Relaxed structures from a DFT study of AlMe3 adsorbed on fluorinated bixbyite In2O3(111), with 10.1 F per nm²

They can include metastable forms and reference structures, such as a clean host or a free molecule. Learned potentials proposed many of the starting structures, and made any amorphous part.

A slab (AlC3F18H9In48O63), relaxed in r2SCAN+rVV10 with the first 40 atoms held:
142
Lattice="14.3236 0 0 -7.1618 12.4046 0 0 0 30" pbc="T T F"
O -0.072 6.263 5
O 1.769 9.211 5
O -1.705 9.331 5
O 3.417 6.011 5.369
O -3.668 6.436 5.37
O 0.243 12.359 5.369
O 10.505 0.03 5.508
O 8.788 2.981 5.468
O 1.933 3.287 5.507
O 5.347 3.3 5.468
O 7.343 6.12 5.468
O 9.039 9.083 5.508
In -0.003 8.268 5.784
In 6.966 1.944 5.857
In 9.152 5.06 5.857
In 5.36 5.396 5.857
In -1.804 5.543 5.966
In 3.259 8.071 5.965
In -1.462 11.191 5.966
In 10.611 2.016 6.104
In 3.6 2.203 6.105
In 1.517 5.307 6.093
In 7.268 8.181 6.105
In -3.327 8.433 6.094
In 1.802 11.065 6.093
In 0.326 2.225 6.333
In -5.4 11.005 6.333
In 5.066 11.575 6.333
O 1.904 0.682 6.372
O 12.775 1.308 6.37
O 6.798 10.41 6.373
O 5.116 0.781 6.595
O 11.085 4.04 6.595
O 5.277 7.579 6.595
O -0.346 4.232 6.854
O 3.665 9.989 6.854
O -3.326 10.585 6.854
O 1.596 7.308 7.069
O -1.633 7.364 7.07
O 0.03 10.133 7.069
O 7.234 2.209 7.927
O 5.41 5.04 7.947
O 8.801 5.144 7.921
O 10.553 1.812 8.209
O 3.436 2.377 8.219
O 7.465 8.187 8.23
O 1.985 11.61 8.347
O 1.918 4.908 8.39
O -3.925 8.288 8.363
O 0.304 2 8.5
O -5.613 11.132 8.484
O 5.312 11.68 8.468
In 10.517 4.042 8.748
In 2.051 0.836 8.833
In 5.344 1.3 8.775
In 12.579 1.351 8.779
In 5.602 7.091 8.794
In 6.862 10.196 8.829
In 7.131 4.065 8.981
In 0.018 4.183 8.993
In -3.583 10.296 8.976
In 3.559 10.325 8.973
In 8.734 1.156 9.089
In 8.927 6.942 9.122
In 1.766 6.983 9.114
In -2.065 7.395 9.121
In 0.258 10.479 9.136
In 3.786 4.266 9.201
O -1.943 3.406 9.549
O 5.179 9.057 9.513
O -3.247 12.325 9.485
O 6.859 0.097 9.638
O -0.289 6.328 9.602
O -1.587 9.477 9.571
O 1.818 9.046 9.733
O 10.789 5.928 9.783
O 3.802 6.481 9.757
O 8.937 3.248 9.937
O 7.097 5.926 9.913
O 5.473 3.075 9.981
O 1.759 0.816 10.93
O 12.727 0.928 10.887
O 7.174 10.462 10.975
O 3.713 10.784 11.048
O 0.156 4.042 11.147
O -3.826 10.175 11.143
O 9.073 0.836 11.161
O 8.808 7.534 11.208
O 3.321 4.129 11.276
F 1.683 6.453 11.311
O -2.018 7.488 11.533
O 0.17 10.575 11.534
F 5.963 7.52 11.582
In -1.605 2.954 11.676
In -1.7 9.514 11.739
In -3.675 12.28 11.707
In 0.08 0.04 11.834
In 7.134 0.228 11.83
In -0.367 6.176 11.796
In 5.344 9.525 11.768
F 7.124 3.718 11.884
In 3.731 6.394 11.911
In 2.004 9.577 11.919
O 5.207 0.964 11.959
In 9.128 2.953 12.047
In 7.432 5.968 11.991
In 10.549 6.476 11.955
In 10.894 0.195 12.069
In 8.78 9.411 12.148
In 4.972 3.042 12.196
F -2.163 4.963 12.352
In 1.692 3.713 12.543
O 9.25 5.017 12.506
F 5.427 5.368 12.48
F 0.308 8.176 12.539
O 3.621 8.403 12.452
O 11.013 2.232 12.624
F -0.019 2.002 12.924
F -5.442 11.462 13.001
F 5.537 11.618 12.968
F -2.229 10.966 13.076
F 2.838 2.136 13.158
F 7.005 9.182 13.245
F 2.391 11.306 13.226
F 7.841 1.654 13.266
F -4.13 8.227 13.29
F 0.299 5.1 13.475
F 2.862 5.292 13.518
F 7.229 6.123 14.149
H 6.459 3.672 14.248
C 5.394 3.431 14.325
H 4.696 4.25 14.532
H 4.408 7.148 14.878
H 5.257 2.607 15.018
Al 6.269 5.46 15.461
C 4.748 6.623 15.775
H 3.88 6.108 16.192
H 8.177 3.98 16.311
H 5.038 7.397 16.494
C 7.425 4.625 16.773
H 7.962 5.379 17.356
H 6.864 4.012 17.483

A slab (AlC3F18H9In48O63), relaxed in r2SCAN+rVV10 with the first 40 atoms held:
142
Lattice="14.3236 0 0 -7.1618 12.4046 0 0 0 30" pbc="T T F"
O -0.072 6.263 5
O 1.769 9.211 5
O -1.705 9.331 5
O 3.417 6.011 5.369
O -3.668 6.436 5.37
O 0.243 12.359 5.369
O 10.505 0.03 5.508
O 8.788 2.981 5.468
O 1.933 3.287 5.507
O 5.347 3.3 5.468
O 7.343 6.12 5.468
O 9.039 9.083 5.508
In -0.003 8.268 5.784
In 6.966 1.944 5.857
In 9.152 5.06 5.857
In 5.36 5.396 5.857
In -1.804 5.543 5.966
In 3.259 8.071 5.965
In -1.462 11.191 5.966
In 10.611 2.016 6.104
In 3.6 2.203 6.105
In 1.517 5.307 6.093
In 7.268 8.181 6.105
In -3.327 8.433 6.094
In 1.802 11.065 6.093
In 0.326 2.225 6.333
In -5.4 11.005 6.333
In 5.066 11.575 6.333
O 1.904 0.682 6.372
O 12.775 1.308 6.37
O 6.798 10.41 6.373
O 5.116 0.781 6.595
O 11.085 4.04 6.595
O 5.277 7.579 6.595
O -0.346 4.232 6.854
O 3.665 9.989 6.854
O -3.326 10.585 6.854
O 1.596 7.308 7.069
O -1.633 7.364 7.07
O 0.03 10.133 7.069
O 7.235 2.21 7.927
O 5.41 5.04 7.946
O 8.801 5.145 7.921
O 10.555 1.811 8.209
O 3.435 2.376 8.218
O 7.465 8.188 8.23
O 1.986 11.611 8.347
O 1.916 4.909 8.388
O -3.925 8.287 8.363
O 0.305 2 8.501
O -5.613 11.132 8.484
O 5.312 11.68 8.468
In 10.518 4.043 8.747
In 2.051 0.835 8.835
In 5.344 1.299 8.774
In 12.579 1.351 8.78
In 5.601 7.091 8.792
In 6.862 10.196 8.831
In 7.132 4.065 8.982
In 0.018 4.183 8.994
In -3.582 10.295 8.976
In 3.56 10.324 8.973
In 8.735 1.157 9.089
In 8.926 6.942 9.123
In 1.764 6.984 9.113
In -2.066 7.394 9.121
In 0.258 10.481 9.136
In 3.783 4.266 9.198
O -1.943 3.407 9.549
O 5.18 9.056 9.517
O -3.246 12.323 9.485
O 6.86 0.1 9.638
O -0.289 6.329 9.601
O -1.585 9.476 9.571
O 1.819 9.047 9.733
O 10.787 5.927 9.786
O 3.8 6.482 9.754
O 8.941 3.25 9.937
O 7.096 5.928 9.912
O 5.47 3.075 9.977
O 1.762 0.815 10.932
O 12.729 0.93 10.887
O 7.175 10.464 10.975
O 3.715 10.787 11.047
O -3.826 10.17 11.142
O 9.075 0.838 11.159
O 0.152 4.048 11.151
O 8.805 7.531 11.211
O 3.303 4.115 11.266
F 1.683 6.457 11.313
O -2.022 7.486 11.533
O 0.172 10.579 11.533
F 5.957 7.517 11.602
In -1.604 2.955 11.677
In -1.695 9.511 11.739
In -3.672 12.273 11.706
In 0.082 0.041 11.836
In 7.136 0.232 11.83
In -0.369 6.177 11.795
In 5.346 9.528 11.771
F 7.132 3.7 11.877
In 3.733 6.406 11.906
In 2.005 9.582 11.918
O 5.207 0.961 11.959
In 9.132 2.953 12.048
In 7.427 5.962 11.991
In 10.545 6.474 11.959
In 10.896 0.197 12.07
In 8.781 9.409 12.149
In 4.959 3.039 12.182
F -2.164 4.965 12.361
F 5.417 5.331 12.405
In 1.691 3.719 12.548
O 9.244 5.018 12.52
F 0.301 8.181 12.536
O 3.62 8.41 12.455
O 11.016 2.233 12.626
F -0.017 2.004 12.924
F -5.439 11.461 13.001
F 5.539 11.62 12.969
F -2.23 10.961 13.076
F 2.84 2.148 13.169
F 7.007 9.191 13.246
F 2.393 11.309 13.225
F 7.854 1.646 13.273
F -4.134 8.223 13.294
F 0.313 5.112 13.478
F 2.889 5.303 13.516
F 7.145 6.114 14.135
H 6.506 3.571 14.184
C 5.431 3.406 14.309
H 4.786 4.265 14.512
H 5.254 2.587 14.998
Al 6.499 5.232 15.514
H 4.29 6.54 15.506
H 8.628 3.828 15.728
C 5.019 6.238 16.263
C 7.952 4.327 16.428
H 5.381 7.152 16.744
H 8.556 5.035 17.003
H 4.475 5.669 17.021
H 7.595 3.568 17.128

A slab (AlC3F18H9In48O63), relaxed in r2SCAN+rVV10 with the first 40 atoms held:
142
Lattice="14.3236 0 0 -7.1618 12.4046 0 0 0 30" pbc="T T F"
O -0.072 6.263 5
O 1.769 9.211 5
O -1.705 9.331 5
O 3.417 6.011 5.369
O -3.668 6.436 5.37
O 0.243 12.359 5.369
O 10.505 0.03 5.508
O 8.788 2.981 5.468
O 1.933 3.287 5.507
O 5.347 3.3 5.468
O 7.343 6.12 5.468
O 9.039 9.083 5.508
In -0.003 8.268 5.784
In 6.966 1.944 5.857
In 9.152 5.06 5.857
In 5.36 5.396 5.857
In -1.804 5.543 5.966
In 3.259 8.071 5.965
In -1.462 11.191 5.966
In 10.611 2.016 6.104
In 3.6 2.203 6.105
In 1.517 5.307 6.093
In 7.268 8.181 6.105
In -3.327 8.433 6.094
In 1.802 11.065 6.093
In 0.326 2.225 6.333
In -5.4 11.005 6.333
In 5.066 11.575 6.333
O 1.904 0.682 6.372
O 12.775 1.308 6.37
O 6.798 10.41 6.373
O 5.116 0.781 6.595
O 11.085 4.04 6.595
O 5.277 7.579 6.595
O -0.346 4.232 6.854
O 3.665 9.989 6.854
O -3.326 10.585 6.854
O 1.596 7.308 7.069
O -1.633 7.364 7.07
O 0.03 10.133 7.069
O 7.232 2.182 7.944
O 5.409 5.033 7.938
O 8.804 5.154 7.925
O 10.517 1.81 8.22
O 3.449 2.382 8.246
O 7.472 8.193 8.239
O 1.917 4.9 8.445
O -3.906 8.29 8.379
O 1.966 11.606 8.388
O 0.299 1.998 8.536
O -5.602 11.179 8.53
O 5.302 11.666 8.48
In 5.346 1.278 8.738
In 10.491 4.033 8.741
In 12.556 1.34 8.762
In 5.598 7.099 8.761
In 6.868 10.204 8.812
In 2.045 0.878 8.862
In 7.15 4.075 8.896
In -0.039 4.206 8.955
In -3.568 10.3 8.974
In 3.558 10.313 8.976
In 8.722 1.146 9.13
In 1.78 6.983 9.124
In 8.948 6.956 9.108
In -2.046 7.378 9.127
In 0.261 10.47 9.142
In 3.788 4.287 9.191
O 12.332 3.393 9.531
O -0.264 6.327 9.638
O 5.198 9.044 9.552
O -1.58 9.468 9.59
O -3.288 12.36 9.568
O 6.808 0.1 9.717
O 10.788 5.916 9.819
O 3.852 6.417 9.81
O 1.835 9.03 9.755
O 5.474 3.108 9.948
O 7.078 5.912 9.888
O 8.903 3.274 9.989
O 12.728 0.923 10.891
O 7.215 10.482 10.978
O 0.063 3.98 11.076
O 3.716 10.77 11.062
O 9.061 0.835 11.203
O 1.859 1.16 11.205
O 8.82 7.515 11.206
O -3.801 10.155 11.157
F 1.773 6.43 11.34
O 3.347 4.122 11.514
In 12.613 2.955 11.642
O -1.97 7.432 11.588
O 0.195 10.555 11.568
F 5.952 7.456 11.664
In -3.597 12.222 11.725
In 0.082 0.038 11.827
In -0.281 6.118 11.835
In -1.643 9.456 11.754
In 5.363 9.524 11.763
In 7.128 0.197 11.899
In 7.458 5.954 11.906
In 2.028 9.552 11.943
In 5.109 3.083 12.033
F 7.11 3.667 12.004
In 3.816 6.393 11.958
In 10.573 6.447 11.977
In 10.891 0.17 12.095
In 9.126 2.925 12.095
In 8.804 9.397 12.143
O 5.186 1.044 12.165
In 1.583 3.19 12.193
F -2.116 4.947 12.474
O 3.662 8.392 12.474
O 9.195 5.036 12.606
F 0.355 8.137 12.565
O 10.995 2.208 12.68
F 5.535 5.32 12.681
F -0.097 1.949 12.977
F -2.167 10.985 13.046
F -5.404 11.494 12.977
F 5.557 11.589 12.976
F 7.035 9.143 13.24
F 7.83 1.629 13.322
F 0.687 4.987 13.32
F -4.145 8.198 13.311
F 2.409 11.293 13.264
F 3.314 5.573 13.992
F 2.356 2.992 14.174
F 4.873 3.343 14.201
H 1.809 7.691 14.756
Al 3.486 4.116 14.901
H 1.985 9.442 14.965
H 4.231 8.297 15.1
C 2.102 8.473 15.459
C 3.533 8.28 15.939
H 1.392 8.45 16.289
H 3.652 7.325 16.453
H 3.83 9.068 16.634
C 3.417 4.275 16.811
H 2.525 4.818 17.132
H 4.283 4.813 17.203
H 3.396 3.295 17.294

A slab (F18In48O63), relaxed in r2SCAN+rVV10 with the first 40 atoms held:
129
Lattice="14.3236 0 0 -7.1618 12.4046 0 0 0 26" pbc="T T F"
O -0.072 6.263 5
O 1.769 9.211 5
O -1.705 9.331 5
O 3.417 6.011 5.369
O -3.668 6.436 5.37
O 0.243 12.359 5.369
O 10.505 0.03 5.508
O 8.788 2.981 5.468
O 1.933 3.287 5.507
O 5.347 3.3 5.468
O 7.343 6.12 5.468
O 9.039 9.083 5.508
In -0.003 8.268 5.784
In 6.966 1.944 5.857
In 9.152 5.06 5.857
In 5.36 5.396 5.857
In -1.804 5.543 5.966
In 3.259 8.071 5.965
In -1.462 11.191 5.966
In 10.611 2.016 6.104
In 3.6 2.203 6.105
In 1.517 5.307 6.093
In 7.268 8.181 6.105
In -3.327 8.433 6.094
In 1.802 11.065 6.093
In 0.326 2.225 6.333
In -5.4 11.005 6.333
In 5.066 11.575 6.333
O 1.904 0.682 6.372
O 12.775 1.308 6.37
O 6.798 10.41 6.373
O 5.116 0.781 6.595
O 11.085 4.04 6.595
O 5.277 7.579 6.595
O -0.346 4.232 6.854
O 3.665 9.989 6.854
O -3.326 10.585 6.854
O 1.596 7.308 7.069
O -1.633 7.364 7.07
O 0.03 10.133 7.069
O 7.247 2.198 7.924
O 5.408 5.04 7.936
O 8.809 5.135 7.918
O 10.549 1.826 8.218
O 3.429 2.383 8.224
O 7.462 8.188 8.23
O 1.982 11.617 8.337
O 1.922 4.907 8.408
O -3.924 8.281 8.359
O 0.302 2.002 8.499
O -5.614 11.121 8.478
O 5.31 11.691 8.465
In 2.047 0.829 8.823
In 5.342 1.287 8.775
In 12.577 1.357 8.787
In 10.518 4.036 8.761
In 5.591 7.103 8.784
In 6.858 10.204 8.825
In 7.133 4.055 8.946
In 0.023 4.18 9.002
In -3.584 10.292 8.975
In 3.551 10.337 8.969
In 8.734 1.154 9.1
In 8.925 6.94 9.105
In 1.778 6.984 9.126
In -2.067 7.388 9.125
In 0.255 10.476 9.135
In 3.797 4.282 9.201
O 5.171 9.076 9.489
O -3.252 12.319 9.476
O 6.859 0.089 9.632
O -1.933 3.415 9.562
O -0.287 6.327 9.611
O -1.591 9.47 9.568
O 1.815 9.048 9.731
O 10.773 5.925 9.798
O 3.81 6.49 9.758
O 7.089 5.91 9.874
O 5.473 3.074 9.95
O 8.925 3.272 9.97
O 1.736 0.763 10.904
O 12.709 0.93 10.892
O 7.158 10.455 10.978
O 3.7 10.794 11.041
O -3.834 10.169 11.137
O 9.063 0.838 11.159
O 0.192 4.035 11.166
O 8.778 7.524 11.193
O 3.439 4.241 11.33
F 1.712 6.438 11.325
O -2.036 7.485 11.541
F 5.902 7.484 11.456
O 0.164 10.566 11.532
In -1.591 2.953 11.694
In -1.709 9.512 11.735
In 5.329 9.524 11.747
In -3.685 12.288 11.707
In 0.062 0.039 11.845
In 7.132 0.214 11.837
In -0.362 6.188 11.795
O 5.21 0.967 11.901
F 7.048 3.756 11.882
In 7.381 5.967 11.929
In 2.006 9.573 11.917
In 3.808 6.387 11.959
In 10.52 6.472 11.962
In 10.879 0.208 12.068
In 9.085 2.976 12.083
In 8.77 9.412 12.129
In 4.996 3.023 12.163
F -2.189 4.964 12.326
O 3.633 8.409 12.446
F 0.308 8.173 12.525
O 10.989 2.258 12.606
In 1.745 3.811 12.575
O 9.155 5.069 12.59
F -0.053 1.966 12.934
F 5.549 5.538 12.851
F 2.853 2.144 12.986
F -2.239 10.989 13.048
F -5.465 11.441 13.002
F 5.522 11.593 12.961
F 7.82 1.671 13.233
F 6.989 9.047 13.19
F 2.374 11.313 13.214
F -4.167 8.213 13.283
F 0.266 5.114 13.485
F 2.832 5.365 13.551
F 5.26 3.157 14.091
